Relaxed crystal structures

MnZn (Pm-3m), relaxed in OFR2:
{"group": "Pm-3m", "cell": {"a": 3.024}, "sites": [["Mn", "1a", 0, 0, 0], ["Zn", "1b", 0.5, 0.5, 0.5]]}
